Relaxed surfaces of Sc2TiB5 (Cmcm)

Miller indices refer to the conventional cell with roughly a = 3.5 Å, b = 30.2 Å, c = 3.1 Å. A slab's termination, or an adsorbate's site, needn't be the most stable one. Unless it was free, the lattice is the bulk crystal's, which may come from another functional.

A (010) slab (10 B, 4 Sc and 2 Ti atoms), relaxed in r2SCAN:
16
Lattice="3.117 0 0 0 3.4567 0 0 0 28.2493" pbc="T T F"
Ti 2.338 0 7.546
B 0.779 1.728 8.168
B 2.338 1.728 9.105
Sc 0.779 0 10.008
B 2.338 1.728 10.957
B 0.779 1.728 11.849
Sc 2.338 0 12.763
B 0.779 1.728 13.671
B 2.338 1.728 14.578
Sc 0.779 0 15.487
B 2.338 1.728 16.4
B 0.779 1.728 17.292
Sc 2.338 0 18.241
B 0.779 1.728 19.144
B 2.338 1.728 20.082
Ti 0.779 0 20.703

A (1 11 0) slab (50 B, 20 Sc and 10 Ti atoms), relaxed in r2SCAN:
80
Lattice="3.117 0 0 0 24.2848 0 0 0 24.2501" pbc="T T F"
B 0.779 1.224 7.549
B 2.338 5.694 7.502
Sc 2.338 3.127 7.586
Sc 0.779 7.62 7.634
B 0.779 10.201 7.634
Sc 0.779 23.009 7.738
Sc 2.338 12.087 7.781
B 2.338 21.11 7.789
B 2.338 14.714 7.865
Ti 2.338 18.869 7.936
B 2.338 0.666 8.048
B 0.779 5.115 7.973
B 2.338 9.602 8.098
Ti 0.779 16.386 8.17
B 0.779 14.088 8.327
B 0.779 20.577 8.282
B 0.779 3.92 9.42
B 2.338 8.367 9.492
B 2.338 23.803 9.557
B 0.779 12.821 9.674
Sc 2.338 5.887 9.833
B 2.338 17.274 9.784
Sc 0.779 1.461 9.883
Sc 0.779 10.335 9.976
Ti 2.338 21.506 9.959
B 2.338 3.398 10.131
B 0.779 7.822 10.186
Sc 2.338 14.77 10.198
Ti 0.779 19.054 10.262
B 0.779 23.254 10.312
B 2.338 12.263 10.363
B 0.779 16.687 10.521
B 2.338 2.272 11.615
B 0.779 6.684 11.593
B 2.338 11.109 11.775
Sc 0.779 4.188 11.93
B 2.338 19.948 11.888
Ti 2.338 24.189 11.908
Sc 2.338 8.61 12.031
B 0.779 15.529 11.962
Sc 0.779 13.04 12.219
B 2.338 6.121 12.288
Sc 2.338 17.462 12.32
Ti 0.779 21.746 12.342
B 0.779 1.702 12.362
B 0.779 10.541 12.475
B 0.779 19.378 12.635
B 2.338 14.966 12.657
B 2.338 4.963 13.729
B 0.779 9.387 13.887
B 2.338 22.681 13.938
Ti 2.338 2.596 13.988
Sc 0.779 6.88 14.052
B 2.338 13.828 14.064
B 0.779 18.252 14.119
Ti 0.779 0.144 14.291
Sc 2.338 11.315 14.274
Sc 0.779 15.763 14.417
Sc 2.338 20.188 14.367
B 0.779 4.376 14.466
B 2.338 8.829 14.576
B 0.779 22.131 14.693
B 0.779 13.283 14.758
B 2.338 17.73 14.83
B 2.338 7.562 15.923
B 2.338 1.073 15.968
Ti 2.338 5.264 16.08
B 0.779 12.048 16.152
B 0.779 20.984 16.202
Ti 0.779 2.781 16.314
B 2.338 16.535 16.277
B 0.779 6.936 16.385
B 0.779 0.54 16.461
Sc 0.779 9.563 16.469
Sc 2.338 22.926 16.512
B 2.338 11.448 16.616
Sc 2.338 14.029 16.617
B 0.779 15.955 16.748
Sc 0.779 18.522 16.665
B 2.338 20.426 16.701

A (151) slab (50 B, 20 Sc and 10 Ti atoms), relaxed in r2SCAN:
80
Lattice="4.6545 0 0 -1.7634 16.1797 0 0 0 24.6794" pbc="T T F"
B 3.099 2.389 7.703
B -0.501 5.451 7.725
Sc 4.35 0.267 7.817
Sc 0.752 3.246 7.772
B 0.299 15.579 7.78
Ti 1.874 6.006 7.882
B -0.732 12.588 7.905
Sc 1.553 13.453 7.937
B 2.926 9.574 8.085
Sc 0.527 10.451 8.082
B 2.049 1.096 8.219
B 3.108 4.063 8.183
B -0.749 14.296 8.309
Ti -0.515 7.64 8.478
B 2.881 11.321 8.463
B 1.875 8.357 8.703
B 0.956 1.522 9.642
B 2.022 4.529 9.629
B 2.8 14.752 9.734
Ti -0.261 5.188 9.924
B 1.77 11.787 9.878
Sc 3.314 2.386 10.033
B 0.771 8.828 10.057
Sc 0.505 15.593 10.109
Sc -0.534 12.629 10.243
B 0.985 3.224 10.326
B 4.593 0.253 10.389
Sc 3.095 9.68 10.411
Ti 2.045 6.857 10.533
B 1.791 13.474 10.509
B 0.765 10.536 10.677
B -0.289 7.513 10.8
B 3.555 0.675 11.811
B -0.046 3.692 11.754
B 0.756 13.91 11.95
Ti 2.277 4.356 12.011
Sc 1.229 1.537 12.141
B -0.277 10.968 12.095
B 3.333 7.987 12.207
Sc -1.571 14.75 12.263
Sc 2.051 11.813 12.417
B 3.565 2.397 12.472
Sc 1.015 8.846 12.538
B 0.757 15.596 12.585
Ti -0.034 6.027 12.669
B -0.277 12.653 12.73
B 2.29 6.692 12.926
B 3.342 9.709 12.868
B 2.532 2.871 13.879
B -0.285 16.027 14.002
Ti 0.198 3.527 14.146
B -1.312 13.09 14.17
Sc 3.803 0.704 14.269
B 2.305 10.131 14.291
B 1.258 7.159 14.353
Sc 1.014 13.934 14.436
B 1.472 1.556 14.622
Sc 3.584 7.998 14.646
Sc -0.025 10.97 14.57
Ti 2.505 5.195 14.756
B -1.29 14.776 14.802
B 2.335 11.811 14.945
B 1.287 8.862 15.038
B 0.221 5.855 15.05
B 0.369 2.027 15.976
Ti 2.758 2.744 16.202
B 2.253 15.242 16.217
B 1.229 12.267 16.37
B 3.79 6.321 16.497
B 0.195 9.287 16.46
B 3.972 0.81 16.594
Sc -0.047 16.112 16.597
Sc -1.073 13.11 16.743
Ti 0.369 4.378 16.797
B 1.212 13.975 16.774
Sc 1.491 7.138 16.907
Sc 2.548 10.117 16.862
B 0.181 10.984 16.899
B 2.744 4.933 16.955
B -0.855 7.995 16.977

A (131) slab (50 B, 20 Sc and 10 Ti atoms), relaxed in r2SCAN:
80
Lattice="4.6545 0 0 0.8038 15.5031 0 0 0 26.0718" pbc="T T F"
B 2.281 11.316 7.617
Sc 4.636 12.146 7.577
B 2.243 12.904 7.948
Sc 3.559 9.207 8.097
B 1.293 8.349 8.215
B 1.248 10.087 8.33
B 2.539 4.259 8.434
Ti 0.262 4.833 8.505
B 1.455 1.249 8.823
Sc 3.784 2.097 8.762
Ti 2.522 6.517 8.886
B 4.912 7.231 9.014
B 1.494 2.958 9.075
B 1.231 13.747 9.093
Sc 3.512 14.656 9.213
B 0.425 0.046 9.508
B 4.819 10.801 9.667
Sc 2.523 11.666 9.945
B 4.833 12.594 10.041
B 3.817 7.902 10.284
B 0.412 3.612 10.44
Sc 1.486 8.798 10.511
Ti 2.783 4.299 10.649
B 3.809 9.686 10.646
B 4.023 0.629 10.861
Ti 0.431 6.032 11.034
Sc 1.714 1.545 11.138
B 2.758 6.722 11.203
B 4.034 2.408 11.305
B 3.794 13.233 11.391
Sc 1.465 14.11 11.562
B 3.792 14.981 11.788
B 2.771 10.32 11.997
Sc 5.088 11.202 12.176
B 2.762 12.08 12.371
B 1.724 7.391 12.525
B 3.004 3.071 12.655
Sc 4.057 8.277 12.733
Ti 0.672 3.77 12.82
B 1.735 9.19 12.944
B 1.948 0.091 13.128
Sc 4.28 1.004 13.339
Ti 3.011 5.512 13.251
B 0.679 6.21 13.417
B 1.959 1.89 13.546
B 1.725 12.705 13.701
Sc 4.053 13.583 13.896
B 1.715 14.465 14.075
B 0.695 9.804 14.284
Sc 3.022 10.675 14.51
B 0.692 11.551 14.681
B 4.303 6.874 14.767
B 0.925 2.56 14.869
Sc 1.969 7.737 14.934
Ti 3.252 3.249 15.037
B 4.314 8.653 15.211
Ti 0.9 4.983 15.423
B 5.332 15.099 15.426
Sc 2.197 0.483 15.561
B 3.271 5.67 15.632
B 4.52 1.38 15.788
B 4.308 12.191 16.031
Sc 1.964 13.119 16.127
B 4.322 13.984 16.405
B 3.257 9.235 16.564
Sc 0.975 10.129 16.859
B 2.189 6.323 16.997
B 3.256 11.038 16.979
B 3.425 2.051 17.058
Ti 1.161 2.764 17.185
B 2.228 8.033 17.248
Sc 4.553 7.185 17.31
Ti 3.421 4.448 17.567
B 1.144 5.022 17.638
B 3.239 14.698 17.741
B 2.39 0.933 17.857
Sc 0.123 0.074 17.975
B 2.243 11.881 18.124
Sc 4.505 12.638 18.495
B 2.206 13.469 18.454
